Relaxed surfaces of NbCrSn4 (F222)

Miller indices refer to the conventional cell with roughly a = 5.5 Å, b = 9.6 Å, c = 18.8 Å. A slab's termination, or an adsorbate's site, needn't be the most stable one. Unless it was free, the lattice is the bulk crystal's, which may come from another functional.

A (001) slab (4 Cr, 4 Nb and 16 Sn atoms, net moment 1.2 μB), relaxed in PBEsol with the first 12 atoms held:
24
Lattice="5.5041 0 0 2.7201 4.785 0 0 0 31.9404" pbc="T T F"
Sn 2.752 0 12.087
Nb 0 0 12.859
Cr 1.36 2.393 12.928
Sn 4.112 2.393 13.705
Sn 1.417 0.825 15.215
Sn 6.807 3.96 15.215
Sn 4.112 2.393 16.725
Cr 2.752 0 17.503
Nb 0 0 17.572
Sn 1.36 2.393 18.344
Sn 4.098 0.783 19.883
Sn 4.126 4.002 19.883
Sn 0 0 7.4
Nb 4.112 2.393 8.242
Cr 1.36 2.393 8.319
Sn 2.752 0 8.588
Sn 5.483 1.608 10.566
Sn 2.741 3.177 10.566
Sn 1.36 2.393 21.46
Cr 2.752 0 22.197
Nb 4.112 2.393 22.22
Sn 0 0 22.983
Sn 2.67 1.543 24.615
Sn 5.555 3.242 24.615

A (001) slab (8 Cr, 8 Nb and 32 Sn atoms), relaxed in PBEsol:
48
Lattice="5.536 0 0 0 9.515 0 0 0 33.4502" pbc="T T F"
Sn 0.067 6.442 7.356
Sn 2.701 7.831 7.356
Sn 2.82 4.862 8.89
Sn 5.483 9.411 8.89
Cr 4.152 2.379 9.739
Nb 0.051 4.808 9.693
Nb 2.717 9.464 9.693
Cr 1.384 7.136 9.833
Sn 1.384 2.379 9.897
Sn 4.152 7.136 10.505
Sn 4.08 0.815 12.056
Sn 4.224 3.942 12.056
Sn 1.417 5.538 12.058
Sn 1.351 8.734 12.058
Sn 4.152 7.136 13.568
Sn 1.384 2.379 13.677
Nb 5.526 0.003 14.357
Cr 4.152 2.379 14.43
Nb 2.778 4.755 14.357
Cr 1.384 7.136 14.446
Sn 0.002 4.777 15.22
Sn 2.766 9.495 15.22
Sn 5.529 1.638 16.728
Sn 2.775 3.119 16.728
Sn 2.775 6.396 16.722
Sn 5.529 7.877 16.722
Sn 2.766 0.02 18.229
Sn 0.002 4.737 18.229
Cr 1.384 2.379 19.004
Cr 4.152 7.136 19.02
Nb 2.778 4.76 19.093
Nb 5.525 9.512 19.093
Sn 1.384 7.136 19.772
Sn 4.152 2.379 19.882
Sn 1.351 0.781 21.392
Sn 1.417 3.976 21.392
Sn 4.225 5.573 21.394
Sn 4.079 8.7 21.394
Sn 4.152 2.379 22.945
Cr 1.384 2.379 23.617
Sn 1.384 7.136 23.553
Cr 4.152 7.136 23.711
Nb 2.717 0.051 23.756
Nb 0.051 4.707 23.756
Sn 5.484 0.104 24.559
Sn 2.82 4.653 24.559
Sn 2.701 1.685 26.093
Sn 0.067 3.073 26.093

A (011) slab (6 Cr, 6 Nb and 24 Sn atoms), relaxed in PBEsol:
36
Lattice="5.536 0 0 0 10.4775 0 0 0 26.1252" pbc="T T F"
Sn 2.801 2.313 7.46
Sn 1.256 7.516 7.538
Nb 0.084 1.915 7.874
Sn 5.483 4.663 7.909
Cr 4.099 7.07 7.933
Sn 4.29 9.877 8.119
Sn 2.691 5.259 9.405
Sn 1.452 0.132 9.513
Cr 1.283 2.934 9.842
Nb 2.796 8.205 9.891
Sn 4.131 2.279 10.277
Sn 0.02 7.504 10.347
Sn 0.006 4.791 11.588
Sn 4.152 10.025 11.643
Nb 2.775 4.065 12.03
Cr 1.43 9.258 12.063
Sn 1.354 1.624 12.291
Sn 2.796 6.893 12.405
Sn 0.028 7.583 13.72
Sn 4.122 2.374 13.834
Cr 4.198 5.218 14.062
Nb 0.007 10.411 14.095
Sn 1.385 4.45 14.481
Sn 2.774 9.685 14.536
Sn 1.363 1.719 15.848
Sn 2.788 6.972 15.778
Nb 0.028 6.271 16.234
Cr 4.052 1.065 16.282
Sn 4.221 3.866 16.612
Sn 5.459 9.216 16.72
Sn 1.522 4.599 18.006
Cr 1.332 7.405 18.191
Sn 2.716 9.812 18.216
Nb 2.852 2.083 18.251
Sn 4.023 6.96 18.586
Sn 0.033 1.685 18.665

A (111) slab (6 Cr, 6 Nb and 24 Sn atoms, net moment 0.6 μB), relaxed in PBEsol with the first 12 atoms held:
36
Lattice="5.5041 0 0 1.392 9.6368 0 0 0 27.9436" pbc="T T F"
Sn 4.144 6.606 12.025
Sn 1.392 8.174 12.427
Sn 5.504 1.463 13.177
Sn 1.406 4.716 13.202
Cr 2.752 2.216 13.37
Sn 4.087 9.248 14.321
Nb 5.504 6.76 14.535
Cr 2.752 6.827 14.552
Sn 4.098 4.327 14.719
Nb 4.112 1.689 15.705
Sn 1.36 2.437 15.896
Sn 1.417 8.838 15.918
Sn 1.232 7.709 7.446
Sn 4.282 9.414 7.885
Sn 2.898 2.841 8.542
Sn 4.349 5.924 8.539
Cr 5.572 3.442 8.874
Sn 5.49 0.77 9.588
Nb 2.812 7.945 9.896
Cr 5.554 8.034 9.995
Sn 1.423 5.553 10.109
Nb 1.38 2.871 11.049
Sn 2.82 0.403 11.258
Sn 4.126 3.612 11.303
Sn 1.404 5.384 16.595
Sn 4.029 6.969 16.999
Sn 2.736 0.31 17.803
Sn 4.085 3.398 17.985
Cr 5.549 0.979 18.054
Cr 5.433 5.681 18.966
Nb 2.686 5.539 19.109
Sn 1.264 8.045 19.062
Sn 1.198 3.222 19.673
Nb 1.245 0.56 20.221
Sn 4.03 7.654 20.425
Sn 4.045 0.974 20.587

A (010) slab (6 Cr, 6 Nb and 24 Sn atoms), relaxed in PBEsol:
36
Lattice="5.536 0 0 2.768 9.3351 0 0 0 29.0525" pbc="T T F"
Sn 3.9 2.562 7.333
Cr 1.153 2.329 7.586
Sn 3.174 9.185 8.14
Sn 1.469 4.684 8.875
Sn 5.567 7.654 9.727
Sn 2.749 1.492 9.821
Nb 5.524 2.371 9.763
Nb 2.801 6.972 9.794
Sn 4.187 4.682 10.518
Sn 2.78 9.327 11.395
Sn 1.376 3.152 12.147
Cr 4.109 7.037 12.142
Cr 4.16 2.247 12.157
Sn 6.904 6.209 12.163
Sn 5.516 9.305 12.876
Sn 4.123 4.678 13.66
Sn 5.529 1.504 14.533
Nb 2.758 2.359 14.508
Nb 5.526 6.973 14.538
Sn 2.761 7.828 14.513
Sn 6.891 4.654 15.386
Sn 2.748 0.027 16.17
Cr 1.341 2.294 16.903
Sn 4.137 3.121 16.883
Sn 4.143 6.181 16.899
Cr 6.927 7.085 16.888
Sn 0.013 0.005 17.651
Sn 1.419 4.649 18.53
Sn 5.517 7.839 19.225
Sn 2.8 1.677 19.319
Nb 5.57 2.359 19.252
Nb 2.756 6.96 19.283
Sn 4.237 4.646 20.171
Sn 0.403 0.145 20.906
Cr 3.921 7.001 21.46
Sn 6.668 6.766 21.713
